Relaxed surfaces of Ca4Ru6O19 (I23)

Miller indices refer to the conventional cell with roughly a = 9.1 Å. A slab's termination, or an adsorbate's site, needn't be the most stable one. Unless it was free, the lattice is the bulk crystal's, which may come from another functional.

A (100) slab with OH added as an adsorbate (8 Ca, 1 H, 39 O and 12 Ru atoms, net moment 0.9 μB), relaxed in r2SCAN with the first 21 atoms held:
60
Lattice="9.0716 0 0 -0.0058 9.0716 0 0 0 24.7243" pbc="T T F"
O 5.999 0.143 6.185
O 2.967 8.931 6.203
Ru 4.489 9.039 7.082
O 4.483 1.919 7.274
O 4.519 7.161 7.347
O 4.5 4.511 7.636
Ca 7.433 1.145 7.801
Ca 1.572 7.861 7.85
O 6.494 3.074 8.601
O 2.575 5.989 8.705
O 5.759 9.033 8.748
O 3.258 0.031 8.75
Ru 4.482 3.018 8.77
O 9.064 3.259 8.834
O 0.015 5.778 8.812
Ru 4.59 5.997 8.775
O 6.525 6.087 8.821
O 2.544 2.943 8.888
O 9.029 9.046 8.863
Ru 1.498 4.495 9.036
Ru 7.577 4.543 8.98
O 4.548 4.509 10.071
Ca 7.8 7.692 10.224
Ru 4.481 9.062 10.181
O 4.678 1.919 10.336
O 4.442 7.111 10.349
Ca 1.177 1.33 10.356
O 7.416 4.613 10.81
O 1.54 4.6 10.874
O 2.982 9.043 11.344
O 6.074 8.933 11.378
O 8.834 2.687 11.752
O 8.971 6.515 11.888
Ca 5.714 3.274 12.032
Ru 9.009 4.586 12.04
O 8.91 0.058 12.07
Ca 3.17 6.004 12.135
O 1.84 1.68 12.893
Ru 5.956 0.102 13.21
O 4.492 1.385 13.214
Ru 2.96 0.162 13.28
Ru 8.978 1.617 13.343
O 7.01 1.632 13.434
O 1.207 4.636 13.443
O 4.45 4.594 13.404
O 1.903 7.677 13.371
Ru 9.018 7.698 13.448
O 7.759 4.602 13.467
O 4.452 7.973 13.477
O 7.041 7.699 13.619
Ca 2.82 3.182 14.395
Ca 6.061 5.747 14.449
O 0.04 0.155 14.531
O 0.128 2.697 14.847
O 9.056 6.528 14.878
Ru 0.006 4.647 15.117
O 2.851 0.762 15.162
H 2.014 0.445 15.535
O 1.504 4.504 16.009
O 7.567 4.668 16.011

A (100) slab with O added as an adsorbate (8 Ca, 39 O and 12 Ru atoms, net moment 2 μB), relaxed in r2SCAN with the first 21 atoms held:
59
Lattice="9.0716 0 0 -0.0058 9.0716 0 0 0 24.7243" pbc="T T F"
O 5.999 0.143 6.185
O 2.967 8.931 6.203
Ru 4.489 9.039 7.082
O 4.483 1.919 7.274
O 4.519 7.161 7.347
O 4.5 4.511 7.636
Ca 7.433 1.145 7.801
Ca 1.572 7.861 7.85
O 6.494 3.074 8.601
O 2.575 5.989 8.705
O 5.759 9.033 8.748
O 3.258 0.031 8.75
Ru 4.482 3.018 8.77
O 9.064 3.259 8.834
O 0.015 5.778 8.812
Ru 4.59 5.997 8.775
O 6.525 6.087 8.821
O 2.544 2.943 8.888
O 9.029 9.046 8.863
Ru 1.498 4.495 9.036
Ru 7.577 4.543 8.98
O 4.594 4.518 10.087
Ru 4.534 0.03 10.189
Ca 1.31 1.268 10.162
O 4.425 7.148 10.341
Ca 7.783 7.698 10.34
O 4.679 1.949 10.357
O 7.61 4.533 10.831
O 1.759 4.573 10.852
O 6.01 8.984 11.407
O 3.061 0.114 11.49
O 0.32 6.494 11.787
O 0.354 2.663 11.851
Ca 5.822 3.283 11.954
Ru 0.171 4.602 12.025
O 0.23 0.045 12.09
Ca 3.286 5.973 12.058
O 7.318 7.534 12.948
O 7.254 1.676 12.971
Ru 6.263 0.066 13.269
Ru 0.071 1.565 13.34
Ru 3.251 0.025 13.353
O 4.619 4.638 13.355
O 7.956 4.591 13.406
Ru 0.164 7.597 13.373
O 4.719 1.301 13.547
O 1.398 4.601 13.479
O 2.097 7.636 13.594
O 4.758 7.875 13.614
O 2.01 1.374 13.803
Ca 6.244 5.943 14.272
Ca 3.072 3.383 14.417
O 8.629 0.027 14.646
O 9.015 2.665 14.833
O 9.061 6.466 14.784
O 7.25 9.023 15.013
Ru 0.04 4.573 15.104
O 1.515 4.384 16.029
O 7.592 4.72 15.966

A (100) slab with O added as an adsorbate (8 Ca, 39 O and 12 Ru atoms, net moment 0.2 μB), relaxed in r2SCAN with the first 21 atoms held:
59
Lattice="9.0716 0 0 -0.0058 9.0716 0 0 0 24.7243" pbc="T T F"
O 5.999 0.143 6.185
O 2.967 8.931 6.203
Ru 4.489 9.039 7.082
O 4.483 1.919 7.274
O 4.519 7.161 7.347
O 4.5 4.511 7.636
Ca 7.433 1.145 7.801
Ca 1.572 7.861 7.85
O 6.494 3.074 8.601
O 2.575 5.989 8.705
O 5.759 9.033 8.748
O 3.258 0.031 8.75
Ru 4.482 3.018 8.77
O 9.064 3.259 8.834
O 0.015 5.778 8.812
Ru 4.59 5.997 8.775
O 6.525 6.087 8.821
O 2.544 2.943 8.888
O 9.029 9.046 8.863
Ru 1.498 4.495 9.036
Ru 7.577 4.543 8.98
O 4.542 4.51 10.079
Ca 7.789 7.687 10.192
Ru 4.481 9.066 10.191
O 4.683 1.92 10.332
O 4.434 7.116 10.349
Ca 1.228 1.307 10.352
O 7.407 4.59 10.811
O 1.539 4.6 10.874
O 3.055 0.022 11.414
O 6.086 8.905 11.37
O 8.862 2.667 11.738
O 8.957 6.489 11.878
Ca 5.702 3.256 12.005
Ru 8.998 4.558 12.037
O 8.92 0.03 12.074
Ca 3.192 5.996 12.072
O 1.807 1.649 12.924
Ru 5.94 0.08 13.188
O 4.511 1.37 13.221
O 7.017 1.613 13.346
Ru 8.968 1.591 13.342
Ru 2.943 0.113 13.411
O 1.176 4.587 13.449
O 4.432 4.581 13.38
O 1.893 7.635 13.357
Ru 9.014 7.667 13.439
O 7.735 4.58 13.454
O 4.473 7.93 13.534
O 7.051 7.681 13.603
Ca 2.853 3.162 14.351
Ca 6.015 5.777 14.406
O 0.012 0.131 14.505
O 0.033 2.684 14.844
O 9.036 6.484 14.868
O 2.887 0.715 15.066
Ru 9.033 4.593 15.112
O 1.466 4.475 15.986
O 7.529 4.669 15.992

A (100) slab with O2H added as an adsorbate (8 Ca, 1 H, 40 O and 12 Ru atoms, net moment 1 μB), relaxed in r2SCAN with the first 21 atoms held:
61
Lattice="9.0716 0 0 -0.0058 9.0716 0 0 0 24.7243" pbc="T T F"
O 5.999 0.143 6.185
O 2.967 8.931 6.203
Ru 4.489 9.039 7.082
O 4.483 1.919 7.274
O 4.519 7.161 7.347
O 4.5 4.511 7.636
Ca 7.433 1.145 7.801
Ca 1.572 7.861 7.85
O 6.494 3.074 8.601
O 2.575 5.989 8.705
O 5.759 9.033 8.748
O 3.258 0.031 8.75
Ru 4.482 3.018 8.77
O 9.064 3.259 8.834
O 0.015 5.778 8.812
Ru 4.59 5.997 8.775
O 6.525 6.087 8.821
O 2.544 2.943 8.888
O 9.029 9.046 8.863
Ru 1.498 4.495 9.036
Ru 7.577 4.543 8.98
O 4.544 4.52 10.07
Ru 4.503 0.01 10.182
Ca 1.186 1.302 10.296
O 4.702 1.94 10.328
O 4.422 7.135 10.328
Ca 7.817 7.705 10.287
O 7.472 4.486 10.815
O 1.574 4.564 10.877
O 3.021 0.091 11.397
O 6.078 8.971 11.364
O 9.062 2.596 11.882
O 9.012 6.443 11.885
Ca 3.26 5.936 12.05
O 9.052 0.003 12.106
Ca 5.8 3.172 12.073
Ru 9.054 4.516 12.054
O 4.534 1.456 13.202
O 4.526 7.614 13.243
Ru 5.849 9.07 13.229
Ru 3.192 -0.001 13.328
O 7.056 1.468 13.393
O 4.506 4.536 13.376
O 1.968 7.599 13.358
O 1.922 1.4 13.52
Ru 9.012 1.475 13.471
O 1.224 4.517 13.484
O 7.774 4.519 13.457
Ru 0.027 7.617 13.46
O 7.106 7.673 13.498
Ca 2.937 3.274 14.373
Ca 6.07 5.797 14.358
O 9.05 0.006 14.625
O 8.982 2.603 14.941
O 0.005 6.417 14.863
Ru 9.037 4.551 15.133
O 3.693 0.131 15.291
O 5.143 9 15.353
H 5.446 0.711 15.844
O 1.46 4.346 16.026
O 7.514 4.658 16.002

A (100) slab with O2H added as an adsorbate (8 Ca, 1 H, 40 O and 12 Ru atoms, net moment 1 μB), relaxed in r2SCAN with the first 21 atoms held:
61
Lattice="9.0716 0 0 -0.0058 9.0716 0 0 0 24.7243" pbc="T T F"
O 5.999 0.143 6.185
O 2.967 8.931 6.203
Ru 4.489 9.039 7.082
O 4.483 1.919 7.274
O 4.519 7.161 7.347
O 4.5 4.511 7.636
Ca 7.433 1.145 7.801
Ca 1.572 7.861 7.85
O 6.494 3.074 8.601
O 2.575 5.989 8.705
O 5.759 9.033 8.748
O 3.258 0.031 8.75
Ru 4.482 3.018 8.77
O 9.064 3.259 8.834
O 0.015 5.778 8.812
Ru 4.59 5.997 8.775
O 6.525 6.087 8.821
O 2.544 2.943 8.888
O 9.029 9.046 8.863
Ru 1.498 4.495 9.036
Ru 7.577 4.543 8.98
O 4.547 4.519 10.078
Ru 4.489 0.006 10.184
Ca 7.827 7.679 10.231
Ca 1.19 1.307 10.293
O 4.699 1.938 10.336
O 4.421 7.138 10.344
O 7.454 4.507 10.812
O 1.573 4.593 10.875
O 6.127 8.953 11.315
O 3.052 0.125 11.423
O 9.043 2.633 11.821
O 8.99 6.461 11.86
Ru 9.043 4.542 12.048
Ca 3.248 5.956 12.048
O 9.053 0.03 12.085
Ca 5.759 3.232 12.053
Ru 6.001 0.057 13.154
O 4.545 1.306 13.348
O 7.059 1.585 13.324
O 1.958 7.54 13.305
Ru 3.021 0.023 13.364
Ru 9.024 1.545 13.42
O 1.914 1.559 13.396
O 4.488 4.578 13.391
Ru 0.014 7.63 13.431
O 4.529 7.857 13.363
O 1.209 4.558 13.481
O 7.764 4.556 13.453
O 7.103 7.65 13.508
Ca 2.907 3.337 14.432
Ca 6.074 5.801 14.408
O 0.008 0.058 14.55
O 8.993 2.636 14.921
O 9.06 6.467 14.861
Ru 9.025 4.586 15.128
O 2.997 0.191 15.306
O 1.448 4.394 16.036
O 7.502 4.7 16.004
O 3.873 8.355 15.983
H 3.671 8.598 16.897

A (100) slab with O2H added as an adsorbate (8 Ca, 1 H, 40 O and 12 Ru atoms, net moment 1 μB), relaxed in r2SCAN with the first 21 atoms held:
61
Lattice="9.0716 0 0 -0.0058 9.0716 0 0 0 24.7243" pbc="T T F"
O 5.999 0.143 6.185
O 2.967 8.931 6.203
Ru 4.489 9.039 7.082
O 4.483 1.919 7.274
O 4.519 7.161 7.347
O 4.5 4.511 7.636
Ca 7.433 1.145 7.801
Ca 1.572 7.861 7.85
O 6.494 3.074 8.601
O 2.575 5.989 8.705
O 5.759 9.033 8.748
O 3.258 0.031 8.75
Ru 4.482 3.018 8.77
O 9.064 3.259 8.834
O 0.015 5.778 8.812
Ru 4.59 5.997 8.775
O 6.525 6.087 8.821
O 2.544 2.943 8.888
O 9.029 9.046 8.863
Ru 1.498 4.495 9.036
Ru 7.577 4.543 8.98
O 4.545 4.523 10.08
Ru 4.488 0.01 10.187
Ca 7.819 7.682 10.226
Ca 1.197 1.302 10.291
O 4.694 1.944 10.341
O 4.431 7.143 10.336
O 7.461 4.481 10.813
O 1.575 4.594 10.875
O 6.136 8.986 11.309
O 3.069 0.116 11.434
O 0.009 2.623 11.846
O 8.982 6.454 11.85
Ca 3.284 5.939 12.026
O 0.003 0.024 12.09
Ca 5.78 3.212 12.069
Ru 9.048 4.536 12.05
Ru 6.005 0.036 13.156
O 7.068 1.565 13.334
O 1.961 7.488 13.325
O 4.546 7.806 13.293
O 4.541 1.267 13.401
Ru 9.04 1.529 13.44
O 4.496 4.555 13.392
Ru 0.002 7.616 13.422
Ru 3.025 9.046 13.382
O 1.938 1.519 13.47
O 7.768 4.548 13.458
O 1.213 4.554 13.483
O 7.1 7.62 13.493
Ca 2.906 3.344 14.441
Ca 6.053 5.794 14.432
O 0.001 0.033 14.556
O 9.008 2.629 14.934
O -0.004 6.463 14.865
Ru 9.026 4.579 15.129
O 3.14 8.899 15.32
H 2.481 7.142 15.396
O 3.262 7.577 15.797
O 1.462 4.421 16.026
O 7.508 4.685 16.006

A (100) slab with O2H added as an adsorbate (8 Ca, 1 H, 40 O and 12 Ru atoms, net moment 1 μB), relaxed in r2SCAN with the first 21 atoms held:
61
Lattice="9.0716 0 0 -0.0058 9.0716 0 0 0 24.7243" pbc="T T F"
O 5.999 0.143 6.185
O 2.967 8.931 6.203
Ru 4.489 9.039 7.082
O 4.483 1.919 7.274
O 4.519 7.161 7.347
O 4.5 4.511 7.636
Ca 7.433 1.145 7.801
Ca 1.572 7.861 7.85
O 6.494 3.074 8.601
O 2.575 5.989 8.705
O 5.759 9.033 8.748
O 3.258 0.031 8.75
Ru 4.482 3.018 8.77
O 9.064 3.259 8.834
O 0.015 5.778 8.812
Ru 4.59 5.997 8.775
O 6.525 6.087 8.821
O 2.544 2.943 8.888
O 9.029 9.046 8.863
Ru 1.498 4.495 9.036
Ru 7.577 4.543 8.98
O 4.539 4.519 10.077
Ru 4.488 0.003 10.188
Ca 7.803 7.693 10.229
Ca 1.186 1.313 10.301
O 4.701 1.935 10.336
O 4.43 7.132 10.345
O 7.431 4.513 10.809
O 1.55 4.587 10.877
O 3.03 0.1 11.38
O 6.091 8.943 11.363
O 8.962 2.622 11.796
O 8.932 6.452 11.87
Ru 9.019 4.533 12.046
Ca 3.263 5.93 12.047
O 8.983 0.015 12.081
Ca 5.769 3.208 12.061
Ru 5.962 0.041 13.205
Ru 2.976 0.015 13.344
O 4.497 1.295 13.343
O 1.878 1.554 13.255
O 1.924 7.529 13.257
Ru 8.995 1.537 13.391
O 7.027 1.566 13.386
O 4.498 4.556 13.385
Ru 9.053 7.619 13.433
O 4.493 7.84 13.412
O 1.193 4.542 13.469
O 7.75 4.525 13.459
O 7.076 7.65 13.582
Ca 2.906 3.281 14.423
Ca 6.079 5.746 14.43
O 0.045 0.059 14.554
O 9.049 2.609 14.916
O 9.062 6.449 14.856
Ru 9.043 4.567 15.125
O 2.993 0.076 15.296
H 1.548 1.165 15.872
O 2.518 1.297 15.872
O 1.461 4.398 16.029
O 7.527 4.656 16.01

A (100) slab with OH added as an adsorbate (8 Ca, 1 H, 39 O and 12 Ru atoms, net moment 0.7 μB), relaxed in r2SCAN with the first 21 atoms held:
60
Lattice="9.0716 0 0 -0.0058 9.0716 0 0 0 24.7243" pbc="T T F"
O 5.999 0.143 6.185
O 2.967 8.931 6.203
Ru 4.489 9.039 7.082
O 4.483 1.919 7.274
O 4.519 7.161 7.347
O 4.5 4.511 7.636
Ca 7.433 1.145 7.801
Ca 1.572 7.861 7.85
O 6.494 3.074 8.601
O 2.575 5.989 8.705
O 5.759 9.033 8.748
O 3.258 0.031 8.75
Ru 4.482 3.018 8.77
O 9.064 3.259 8.834
O 0.015 5.778 8.812
Ru 4.59 5.997 8.775
O 6.525 6.087 8.821
O 2.544 2.943 8.888
O 9.029 9.046 8.863
Ru 1.498 4.495 9.036
Ru 7.577 4.543 8.98
O 4.539 4.531 10.073
Ru 4.547 0.036 10.181
Ca 1.169 1.343 10.202
O 4.453 7.161 10.335
O 4.689 1.97 10.355
Ca 7.787 7.709 10.372
O 7.505 4.445 10.814
O 1.636 4.429 10.874
O 2.937 0.136 11.338
O 6.065 0.04 11.358
O 0.127 6.343 11.773
O 9.067 2.514 11.885
Ru 0.038 4.434 12.036
Ca 3.379 5.804 11.997
O 0.074 9.015 12.076
Ca 5.922 3.078 12.154
O 7.167 7.388 12.933
O 4.512 7.679 13.2
Ru 3.05 8.975 13.166
Ru 0.039 7.483 13.338
Ru 6.041 8.895 13.3
O 7.094 1.384 13.432
O 7.816 4.413 13.433
O 4.595 4.473 13.402
O 2.001 7.439 13.374
O 4.547 1.091 13.475
Ru 9.049 1.397 13.465
O 1.259 4.43 13.482
O 1.966 1.373 13.594
Ca 2.986 3.293 14.433
Ca 6.199 5.865 14.403
O 8.99 8.936 14.539
O 8.968 6.342 14.786
O 9.037 2.496 14.958
Ru 9.044 4.451 15.113
O 6.134 8.298 15.19
H 6.927 8.674 15.598
O 1.473 4.324 16.017
O 7.54 4.561 16

A (100) slab with O added as an adsorbate (8 Ca, 39 O and 12 Ru atoms, net moment 2 μB), relaxed in r2SCAN with the first 21 atoms held:
59
Lattice="9.0716 0 0 -0.0058 9.0716 0 0 0 24.7243" pbc="T T F"
O 5.999 0.143 6.185
O 2.967 8.931 6.203
Ru 4.489 9.039 7.082
O 4.483 1.919 7.274
O 4.519 7.161 7.347
O 4.5 4.511 7.636
Ca 7.433 1.145 7.801
Ca 1.572 7.861 7.85
O 6.494 3.074 8.601
O 2.575 5.989 8.705
O 5.759 9.033 8.748
O 3.258 0.031 8.75
Ru 4.482 3.018 8.77
O 9.064 3.259 8.834
O 0.015 5.778 8.812
Ru 4.59 5.997 8.775
O 6.525 6.087 8.821
O 2.544 2.943 8.888
O 9.029 9.046 8.863
Ru 1.498 4.495 9.036
Ru 7.577 4.543 8.98
O 4.534 4.529 10.077
Ru 4.58 0.032 10.188
Ca 1.067 1.409 10.209
O 4.413 7.153 10.326
O 4.716 1.963 10.352
Ca 7.768 7.701 10.444
O 7.484 4.509 10.814
O 1.591 4.328 10.881
O 2.884 0.227 11.264
O 5.951 9.058 11.452
O 0.125 6.297 11.82
O 8.799 2.467 11.865
Ru 0.009 4.394 12.044
Ca 3.41 5.696 11.978
Ca 6.049 3.041 12.101
O 9.058 8.943 12.078
O 7.131 7.319 13.049
Ru 2.972 8.977 13.013
O 4.453 7.654 13.07
Ru 8.946 1.325 13.445
O 1.812 1.398 13.397
O 4.618 4.343 13.376
Ru 0.029 7.427 13.401
O 2.001 7.449 13.361
O 6.902 1.239 13.522
O 1.243 4.312 13.473
O 7.798 4.384 13.459
Ru 5.935 8.744 13.583
O 4.27 0.888 13.909
Ca 2.995 3.116 14.407
Ca 6.196 5.687 14.452
O 8.971 8.894 14.547
O 0.012 6.262 14.824
O 8.942 2.423 14.938
Ru 0.002 4.37 15.123
O 5.987 8.132 15.206
O 1.504 4.149 16.006
O 7.581 4.512 16.03

A (100) slab with O added as an adsorbate (8 Ca, 39 O and 12 Ru atoms, net moment 2 μB), relaxed in r2SCAN with the first 21 atoms held:
59
Lattice="9.0716 0 0 -0.0058 9.0716 0 0 0 24.7243" pbc="T T F"
O 5.999 0.143 6.185
O 2.967 8.931 6.203
Ru 4.489 9.039 7.082
O 4.483 1.919 7.274
O 4.519 7.161 7.347
O 4.5 4.511 7.636
Ca 7.433 1.145 7.801
Ca 1.572 7.861 7.85
O 6.494 3.074 8.601
O 2.575 5.989 8.705
O 5.759 9.033 8.748
O 3.258 0.031 8.75
Ru 4.482 3.018 8.77
O 9.064 3.259 8.834
O 0.015 5.778 8.812
Ru 4.59 5.997 8.775
O 6.525 6.087 8.821
O 2.544 2.943 8.888
O 9.029 9.046 8.863
Ru 1.498 4.495 9.036
Ru 7.577 4.543 8.98
O 4.532 4.53 10.075
Ru 4.542 0.02 10.179
Ca 1.079 1.397 10.245
O 4.696 1.953 10.337
O 4.439 7.157 10.328
Ca 7.815 7.665 10.397
O 7.48 4.537 10.813
O 1.59 4.342 10.88
O 2.879 0.161 11.295
O 5.771 0.071 11.613
O 0.151 6.346 11.801
O 8.812 2.514 11.861
Ru 0.006 4.442 12.04
Ca 3.398 5.701 11.97
Ca 6.021 3.049 12.126
O 9.015 8.999 12.058
O 7.138 7.34 13.009
O 4.389 7.575 13.094
Ru 2.967 8.938 13.077
O 1.831 1.365 13.397
Ru 8.921 1.389 13.449
O 4.583 4.344 13.374
O 7.791 4.431 13.446
O 1.973 7.473 13.44
Ru 9.042 7.491 13.382
O 6.956 1.304 13.547
O 1.239 4.374 13.472
Ru 5.921 8.806 13.52
O 4.28 0.913 13.879
Ca 2.948 3.136 14.406
Ca 6.141 5.743 14.398
O 8.944 8.946 14.541
O 9.024 6.322 14.807
O 8.99 2.487 14.938
Ru 9.052 4.439 15.117
O 5.881 8.137 15.109
O 1.48 4.254 16.009
O 7.55 4.551 16.009

A (100) slab with O added as an adsorbate (8 Ca, 39 O and 12 Ru atoms, net moment 2 μB), relaxed in r2SCAN with the first 21 atoms held:
59
Lattice="9.0716 0 0 -0.0058 9.0716 0 0 0 24.7243" pbc="T T F"
O 5.999 0.143 6.185
O 2.967 8.931 6.203
Ru 4.489 9.039 7.082
O 4.483 1.919 7.274
O 4.519 7.161 7.347
O 4.5 4.511 7.636
Ca 7.433 1.145 7.801
Ca 1.572 7.861 7.85
O 6.494 3.074 8.601
O 2.575 5.989 8.705
O 5.759 9.033 8.748
O 3.258 0.031 8.75
Ru 4.482 3.018 8.77
O 9.064 3.259 8.834
O 0.015 5.778 8.812
Ru 4.59 5.997 8.775
O 6.525 6.087 8.821
O 2.544 2.943 8.888
O 9.029 9.046 8.863
Ru 1.498 4.495 9.036
Ru 7.577 4.543 8.98
O 4.534 4.527 10.076
Ru 4.571 0.021 10.185
Ca 1.084 1.399 10.225
O 4.707 1.958 10.338
O 4.429 7.15 10.324
Ca 7.785 7.689 10.431
O 7.483 4.529 10.815
O 1.592 4.338 10.881
O 2.893 0.191 11.285
O 5.854 0.039 11.541
O 0.141 6.325 11.817
O 8.802 2.489 11.859
Ru 0.008 4.42 12.043
Ca 3.42 5.686 11.973
Ca 6.046 3.026 12.098
O 9.026 8.964 12.071
O 7.136 7.306 13.075
O 4.431 7.603 13.056
Ru 2.965 8.942 13.053
O 1.817 1.358 13.391
Ru 8.922 1.36 13.446
O 4.606 4.319 13.369
Ru -0.005 7.463 13.399
O 2.002 7.455 13.435
O 6.936 1.249 13.522
O 1.245 4.335 13.471
O 7.801 4.408 13.456
Ru 5.92 8.758 13.576
O 4.27 0.891 13.891
Ca 2.974 3.112 14.397
Ca 6.159 5.688 14.433
O 8.956 8.925 14.549
O -0.003 6.289 14.822
O 8.956 2.454 14.936
Ru -0.002 4.404 15.12
O 5.893 8.149 15.189
O 1.499 4.19 16.003
O 7.572 4.53 16.022

A (100) slab (8 Ca, 38 O and 12 Ru atoms, net moment 2 μB), relaxed in r2SCAN with the first 21 atoms held:
58
Lattice="9.0716 0 0 -0.0058 9.0716 0 0 0 24.7243" pbc="T T F"
O 5.999 0.143 6.185
O 2.967 8.931 6.203
Ru 4.489 9.039 7.082
O 4.483 1.919 7.274
O 4.519 7.161 7.347
O 4.5 4.511 7.636
Ca 7.433 1.145 7.801
Ca 1.572 7.861 7.85
O 6.494 3.074 8.601
O 2.575 5.989 8.705
O 5.759 9.033 8.748
O 3.258 0.031 8.75
Ru 4.482 3.018 8.77
O 9.064 3.259 8.834
O 0.015 5.778 8.812
Ru 4.59 5.997 8.775
O 6.525 6.087 8.821
O 2.544 2.943 8.888
O 9.029 9.046 8.863
Ru 1.498 4.495 9.036
Ru 7.577 4.543 8.98
O 4.538 4.524 10.095
Ru 4.511 0.021 10.157
Ca 1.071 1.407 10.256
O 4.41 7.165 10.342
Ca 7.81 7.692 10.28
O 4.701 1.926 10.371
O 7.457 4.555 10.815
O 1.55 4.48 10.888
O 2.874 0.153 11.311
O 6.07 8.959 11.441
O 8.822 2.565 11.857
O 9.008 6.413 11.895
Ca 5.969 3.145 12.03
Ca 3.365 5.787 11.994
Ru 9.034 4.495 12.058
O 8.96 9.017 12.131
Ru 2.952 9.007 13.075
O 1.812 1.482 13.317
O 4.442 7.64 13.308
Ru 5.881 8.949 13.279
O 4.544 4.381 13.357
O 1.944 7.493 13.375
O 6.921 1.435 13.495
Ru 8.935 1.453 13.458
O 1.204 4.453 13.484
O 7.762 4.488 13.478
Ru 9.064 7.557 13.485
O 7.056 7.531 13.582
O 4.305 1.029 13.835
Ca 2.91 3.18 14.373
Ca 6.072 5.615 14.437
O 9.043 9.051 14.607
O 0.025 6.376 14.897
O 8.995 2.55 14.951
Ru 9.061 4.494 15.146
O 1.495 4.284 16.028
O 7.545 4.604 16.037

A (100) slab (8 Ca, 38 O and 12 Ru atoms, net moment 4 μB), relaxed in r2SCAN with the first 21 atoms held:
58
Lattice="9.0716 0 0 -0.0058 9.0716 0 0 0 24.7243" pbc="T T F"
O 5.999 0.143 6.185
O 2.967 8.931 6.203
Ru 4.489 9.039 7.082
O 4.483 1.919 7.274
O 4.519 7.161 7.347
O 4.5 4.511 7.636
Ca 7.433 1.145 7.801
Ca 1.572 7.861 7.85
O 6.494 3.074 8.601
O 2.575 5.989 8.705
O 5.759 9.033 8.748
O 3.258 0.031 8.75
Ru 4.482 3.018 8.77
O 9.064 3.259 8.834
O 0.015 5.778 8.812
Ru 4.59 5.997 8.775
O 6.525 6.087 8.821
O 2.544 2.943 8.888
O 9.029 9.046 8.863
Ru 1.498 4.495 9.036
Ru 7.577 4.543 8.98
O 4.544 4.522 10.095
Ru 4.521 0.017 10.161
Ca 1.084 1.396 10.253
O 4.378 7.152 10.331
Ca 7.814 7.682 10.269
O 4.707 1.924 10.373
O 7.46 4.56 10.814
O 1.552 4.516 10.887
O 2.891 0.164 11.34
O 6.048 8.89 11.417
O 8.875 2.583 11.847
O 8.992 6.436 11.896
Ca 5.952 3.185 12.018
Ca 3.35 5.793 12.01
Ru 9.035 4.509 12.057
O 8.957 9.038 12.12
Ru 2.992 8.996 13.104
Ru 5.823 8.969 13.249
O 1.811 1.437 13.353
O 6.924 1.431 13.414
O 4.523 4.374 13.354
O 1.931 7.518 13.392
O 4.428 7.572 13.365
Ru 8.912 1.471 13.454
O 1.201 4.473 13.487
O 7.752 4.502 13.467
Ru 9.049 7.589 13.472
O 7.025 7.553 13.557
O 4.288 1.026 13.968
Ca 2.894 3.18 14.391
Ca 6.039 5.659 14.411
O 8.988 9.07 14.603
O 8.975 2.572 14.939
O -0.002 6.401 14.882
Ru 9.038 4.522 15.141
O 1.465 4.311 16.032
O 7.52 4.628 16.022

A (100) slab with O2H added as an adsorbate (8 Ca, 1 H, 40 O and 12 Ru atoms, net moment 0.9 μB), relaxed in r2SCAN with the first 21 atoms held:
61
Lattice="9.0716 0 0 -0.0058 9.0716 0 0 0 24.7243" pbc="T T F"
O 5.999 0.143 6.185
O 2.967 8.931 6.203
Ru 4.489 9.039 7.082
O 4.483 1.919 7.274
O 4.519 7.161 7.347
O 4.5 4.511 7.636
Ca 7.433 1.145 7.801
Ca 1.572 7.861 7.85
O 6.494 3.074 8.601
O 2.575 5.989 8.705
O 5.759 9.033 8.748
O 3.258 0.031 8.75
Ru 4.482 3.018 8.77
O 9.064 3.259 8.834
O 0.015 5.778 8.812
Ru 4.59 5.997 8.775
O 6.525 6.087 8.821
O 2.544 2.943 8.888
O 9.029 9.046 8.863
Ru 1.498 4.495 9.036
Ru 7.577 4.543 8.98
O 4.551 4.521 10.077
Ru 4.553 0.015 10.191
Ca 1.175 1.343 10.199
O 4.689 1.95 10.344
O 4.43 7.14 10.339
Ca 7.794 7.726 10.32
O 7.502 4.456 10.816
O 1.623 4.533 10.873
O 2.926 0.128 11.332
O 6.041 9.019 11.363
O 0.02 6.405 11.812
O 0.059 2.571 11.864
Ru 0.032 4.484 12.044
Ca 3.319 5.879 12.039
Ca 5.827 3.16 12.057
O 0.01 9.052 12.08
Ru 3.031 9.039 13.169
O 7.069 1.535 13.287
O 1.979 7.501 13.344
O 7.124 7.509 13.26
O 4.501 7.775 13.299
O 4.502 1.221 13.419
Ru 9.009 1.466 13.445
O 4.55 4.515 13.384
Ru 0.013 7.551 13.378
Ru 6.014 9.033 13.352
O 1.271 4.501 13.477
O 7.833 4.49 13.455
O 1.93 1.416 13.587
Ca 2.978 3.298 14.416
Ca 6.148 5.763 14.434
O 8.968 9.021 14.553
O 9.056 6.41 14.839
O 9.013 2.562 14.937
Ru 0.003 4.515 15.123
O 6.054 9.008 15.308
O 6.484 7.763 15.878
O 1.504 4.336 16.015
O 7.575 4.626 16.023
H 7.44 7.923 15.986

A (100) slab (8 Ca, 38 O and 12 Ru atoms), relaxed in r2SCAN with the first 21 atoms held:
58
Lattice="9.0716 0 0 -0.0058 9.0716 0 0 0 24.7243" pbc="T T F"
O 5.999 0.143 6.185
O 2.967 8.931 6.203
Ru 4.489 9.039 7.082
O 4.483 1.919 7.274
O 4.519 7.161 7.347
O 4.5 4.511 7.636
Ca 7.433 1.145 7.801
Ca 1.572 7.861 7.85
O 6.494 3.074 8.601
O 2.575 5.989 8.705
O 5.759 9.033 8.748
O 3.258 0.031 8.75
Ru 4.482 3.018 8.77
O 9.064 3.259 8.834
O 0.015 5.778 8.812
Ru 4.59 5.997 8.775
O 6.525 6.087 8.821
O 2.544 2.943 8.888
O 9.029 9.046 8.863
Ru 1.498 4.495 9.036
Ru 7.577 4.543 8.98
O 4.547 4.522 10.097
Ru 4.514 0.022 10.171
Ca 1.165 1.345 10.222
Ca 7.807 7.688 10.237
O 4.433 7.162 10.347
O 4.703 1.933 10.354
O 7.481 4.48 10.821
O 1.584 4.593 10.878
O 2.944 0.143 11.368
O 6.105 8.962 11.394
O 0.025 2.607 11.872
O 8.985 6.456 11.878
Ca 5.798 3.209 12.03
Ca 3.303 5.909 12.003
O 9.054 0.017 12.128
Ru -0.003 4.525 12.055
Ru 6.016 0.039 13.224
Ru 3.024 9.063 13.206
O 1.977 7.519 13.344
O 4.517 1.274 13.413
O 7.064 1.577 13.391
O 4.532 4.553 13.377
O 4.525 7.827 13.402
Ru 9.032 1.516 13.468
O 1.24 4.547 13.485
O 7.802 4.516 13.472
Ru 0.011 7.608 13.451
O 1.943 1.48 13.569
O 7.104 7.628 13.569
Ca 2.933 3.363 14.415
Ca 6.134 5.727 14.414
O 9.068 0.022 14.596
O 0.009 6.44 14.877
O 9.038 2.613 14.965
Ru 9.065 4.562 15.145
O 1.5 4.388 16.039
O 7.544 4.661 16.028
